Relaxed point defects in Ba2Cu2Se2SO4 (C2)

Each is one defect in a periodic cell, named by the atoms that it adds and removes. Nearby atoms may have rearranged, and its site needn't be the most stable one. Unless it was free, the lattice is the bulk crystal's, which may come from another functional.

S in place of one Ba atom (Ba9Cu10O20S6Se10, charge -3, atomic moments summing to 0.8 μB), loosely relaxed in r2SCAN:
55
Lattice="-0.2794 8.5263 4.265 -0.5588 -4.2631 8.5301 11.0157 2.1316 0.0692" pbc="T T T"
O 0.38 1.012 0.707
Ba 8.534 3.588 1.289
Cu 4.906 0.409 2.339
S 2.723 0.585 2.365
Cu 3.521 2.495 2.926
Ba 2.299 5.655 2.969
O 0.269 -1.001 3.319
Se 6.771 1.484 3.284
Cu 5.582 3.727 3.257
Se 6.938 5.681 3.261
O 9.773 3.003 3.519
O 0.625 3.446 3.517
O 9.934 7.287 3.568
S 10.608 2.036 4.285
S -0.233 4.271 4.347
Cu 4.731 1.19 4.701
Se 4.305 7.343 4.922
O 9.715 9.737 4.984
O 0.515 0.666 5.056
O 9.656 1.306 5.172
Se 3.828 3.447 5.214
O 0.625 5.158 5.176
O 9.862 5.634 5.273
Ba 7.95 -0.72 5.481
Cu 5.348 5.257 5.45
Se 3.921 -0.875 5.58
Ba 8.039 7.801 5.606
Ba 8.198 3.549 5.659
Ba 1.999 1.462 7.016
Ba 2.099 6.047 7.313
O 9.429 -1.497 7.454
Se 6.471 5.536 7.611
O 0.42 -0.847 7.705
Cu 5.159 -0.725 7.666
Se 6.511 1.414 7.677
O 9.762 3.025 7.703
O 0.451 3.59 7.662
Ba 2.201 -2.859 7.798
Cu 5.166 3.466 7.765
O 9.586 7.252 7.784
S -0.456 0.005 8.509
S -0.482 4.323 8.535
O 0.393 0.883 9.34
O 9.626 1.396 9.426
Se 3.359 3.577 9.443
O 0.317 5.217 9.391
O 9.709 5.549 9.414
Se 3.665 -0.386 9.575
Cu 4.923 5.521 9.604
Cu 4.992 1.687 9.674
Ba 8.031 3.634 9.896
Cu 4.898 3.582 11.385
Se 6.169 5.628 11.793
O 0.106 3.5 11.995
S 10.017 6.36 12.714

S in place of one Cu atom (Ba10Cu9O20S6Se10, charge +1), loosely relaxed in r2SCAN:
55
Lattice="-0.2794 8.5263 4.265 -0.5588 -4.2631 8.5301 11.0157 2.1316 0.0692" pbc="T T T"
O 0.894 0.83 0.88
Cu 5.513 1.349 1.282
Ba 8.539 3.628 1.38
S 5.438 3.654 2.106
Ba 2.338 1.452 3.002
Ba 2.37 5.64 3.035
O 0.574 -0.799 3.418
O 0.611 3.434 3.431
Se 6.576 1.207 3.481
O 9.816 2.978 3.535
Se 6.61 5.932 3.545
O 9.887 7.25 3.499
S 10.725 6.364 4.338
S -0.236 8.492 4.298
S 10.716 2.126 4.35
Se 3.71 -0.758 5.12
O 0.56 0.893 5.081
O 0.554 5.104 5.118
O 9.856 1.325 5.229
O 9.818 5.563 5.167
O 9.852 9.849 5.194
Se 3.799 7.827 5.268
Se 3.828 3.559 5.401
Cu 5.143 1.472 5.451
Cu 5.179 5.644 5.527
Ba 8.182 -0.679 5.699
Ba 8.124 3.565 5.654
Ba 8.201 7.869 5.673
Cu 4.996 -0.621 7.124
Ba 1.952 -2.877 7.16
Ba 1.972 1.543 7.173
Ba 1.989 5.722 7.217
Cu 5.061 7.621 7.426
Cu 5.03 3.629 7.547
O 0.398 -0.768 7.728
Se 6.286 1.402 7.716
O 0.285 3.476 7.66
Se 6.451 5.632 7.714
O 9.692 -1.274 7.767
O 9.638 3.016 7.757
O 9.554 7.275 7.788
S -0.521 0.034 8.548
S 10.429 6.399 8.595
Se 3.234 -0.756 9.135
O 0.279 5.147 9.341
O 0.304 0.93 9.392
O 9.604 1.355 9.455
O 9.567 5.597 9.464
Se 3.503 3.534 9.576
Cu 4.855 5.689 9.669
Cu 5.002 1.616 9.877
Ba 7.922 3.609 9.933
Cu 4.783 3.76 11.719
Se 6.038 5.819 11.941
O 0.091 3.398 12.005

S in place of one Cu atom (Ba10Cu9O20S6Se10, charge -1), relaxed in r2SCAN:
55
Lattice="-0.2794 8.5263 4.265 -0.5588 -4.2631 8.5301 11.0157 2.1316 0.0692" pbc="T T T"
O 0.855 0.858 0.862
Cu 5.365 1.357 0.962
Ba 8.386 3.592 1.344
Ba 2.414 1.501 2.977
Ba 2.518 5.672 3.011
Se 6.517 1.028 3.239
Se 6.434 6.013 3.327
O 0.638 -0.758 3.406
O 0.673 3.511 3.394
O 9.924 7.312 3.425
O 9.891 3.031 3.47
S 6.343 3.386 3.498
S -0.267 0.037 4.237
S -0.228 4.333 4.203
O 0.603 5.22 5.042
O 0.561 0.92 5.093
O 9.897 5.668 5.126
O 9.825 9.864 5.141
Se 3.712 -0.737 5.205
O 9.865 1.352 5.151
Se 3.685 7.789 5.265
Cu 5.025 1.442 5.513
Se 3.635 3.525 5.469
Cu 5.046 5.613 5.535
Ba 8.134 7.846 5.531
Ba 8.162 -0.65 5.614
Ba 8.319 3.694 5.727
Ba 1.966 -2.788 7.221
Ba 1.956 5.69 7.247
Cu 5.004 -0.563 7.319
Ba 1.981 1.427 7.284
Cu 4.877 7.451 7.444
Se 6.462 1.458 7.562
Cu 4.988 3.513 7.555
Se 6.432 5.615 7.626
O 9.673 -1.25 7.722
O 0.285 -0.816 7.744
O 0.274 3.43 7.691
O 9.562 7.244 7.712
O 9.625 3.034 7.886
S -0.554 -0.007 8.633
S 10.396 6.38 8.582
Se 3.555 -0.732 9.335
O 0.215 5.141 9.347
O 9.496 5.594 9.429
O 0.337 0.829 9.463
O 9.556 1.328 9.532
Cu 4.835 1.445 9.474
Se 3.461 3.595 9.543
Cu 4.829 5.714 9.615
Ba 7.791 3.584 9.897
Cu 4.629 3.91 11.788
Se 6.139 5.809 11.808
O 0.089 3.439 11.968
S -0.814 4.256 12.786

S in place of one Cu atom (Ba10Cu9O20S6Se10, charge -3), loosely relaxed in r2SCAN:
55
Lattice="-0.2794 8.5263 4.265 -0.5588 -4.2631 8.5301 11.0157 2.1316 0.0692" pbc="T T T"
Cu 5.42 2.185 0.753
O 0.986 0.79 1.003
Ba 8.393 3.613 1.395
S 5.63 3.54 2.541
Ba 2.73 1.584 2.96
Ba 2.63 5.569 3.008
O 0.553 -0.843 3.357
O 9.871 3.036 3.423
O 0.731 3.478 3.379
O 10.001 7.288 3.506
Se 6.761 0.896 3.701
Se 6.744 6.191 3.702
S -0.263 0.048 4.177
S -0.189 4.243 4.246
S -0.137 8.463 4.409
O 0.663 0.936 4.911
O 0.671 5.074 5.131
O 9.947 5.527 5.121
Se 3.659 -0.772 5.159
O 9.875 1.451 5.164
Se 3.774 7.802 5.337
O 9.906 9.838 5.265
Ba 7.836 3.585 5.378
Cu 5.168 1.331 5.503
Se 3.925 3.544 5.545
Cu 5.196 5.766 5.586
Ba 8.311 -0.645 5.823
Ba 8.173 7.958 5.765
Ba 1.885 1.551 7.081
Ba 1.896 -2.883 7.16
Cu 4.919 -0.621 7.2
Ba 2.055 5.715 7.26
O 0.044 -0.775 7.541
Cu 5.049 7.528 7.504
Se 6.38 1.413 7.691
O 9.395 3.101 7.706
O 0.316 3.485 7.737
Cu 4.986 3.517 7.792
Se 6.476 5.525 7.769
O 9.489 7.154 7.801
O 9.833 -1.29 7.859
S 10.281 2.209 8.501
S 10.404 6.369 8.643
Se 2.861 -0.656 8.917
O 0.161 0.921 9.247
Cu 4.859 0.725 9.369
O 9.413 1.413 9.398
O 0.179 5.214 9.352
O 9.606 5.549 9.55
Se 3.459 3.579 9.67
Cu 4.844 5.7 9.666
Ba 7.779 3.576 9.998
Cu 4.691 3.854 11.87
Se 6.147 5.853 11.863
O 0.179 3.346 12.125

S in place of one Cu atom (Ba10Cu9O20S6Se10, charge -2, atomic moments summing to 0.7 μB), loosely relaxed in r2SCAN:
55
Lattice="-0.2794 8.5263 4.265 -0.5588 -4.2631 8.5301 11.0157 2.1316 0.0692" pbc="T T T"
Cu 5.348 1.648 0.671
O 1.028 0.72 1.073
Ba 8.597 3.621 1.318
S 5.971 2.866 2.476
Ba 2.706 1.577 3.03
Ba 2.487 5.655 2.981
O 0.596 3.509 3.342
O 0.608 -0.749 3.442
Se 6.443 6.046 3.366
O 9.877 3.071 3.472
O 9.875 7.34 3.491
Se 6.662 0.743 3.927
S -0.231 0.131 4.248
S 10.713 6.411 4.288
S -0.085 8.415 4.454
O 0.663 1.045 4.983
O 0.571 5.092 5.102
O 9.796 5.583 5.085
O 9.915 1.523 5.238
Se 3.658 -0.737 5.252
Se 3.897 7.924 5.31
O 9.931 9.786 5.271
Ba 7.845 3.535 5.374
Se 3.869 3.573 5.429
Cu 5.126 5.708 5.458
Ba 7.98 7.881 5.628
Cu 5.103 1.334 5.714
Ba 8.483 -0.586 5.908
Ba 1.859 -2.765 7.171
Ba 1.959 1.596 7.179
Ba 1.993 5.779 7.218
Cu 4.944 -0.642 7.418
Cu 4.977 7.433 7.529
O 0.185 -0.685 7.596
Se 6.443 5.502 7.602
O 9.472 3.134 7.685
Cu 4.968 3.492 7.683
O 0.293 3.55 7.655
O 9.469 7.242 7.708
Se 6.33 1.402 7.838
O 9.927 -1.292 7.906
S 10.357 2.286 8.517
S 10.365 6.427 8.549
Se 3.071 -0.594 9.119
O 0.198 1.022 9.28
O 0.119 5.247 9.321
O 9.493 1.469 9.389
O 9.544 5.592 9.428
Se 3.367 3.709 9.563
Cu 4.835 5.737 9.572
Cu 5.038 0.601 9.888
Ba 7.777 3.609 9.903
Cu 4.695 3.953 11.67
Se 6.227 5.88 11.724
O 0.232 3.329 12.146
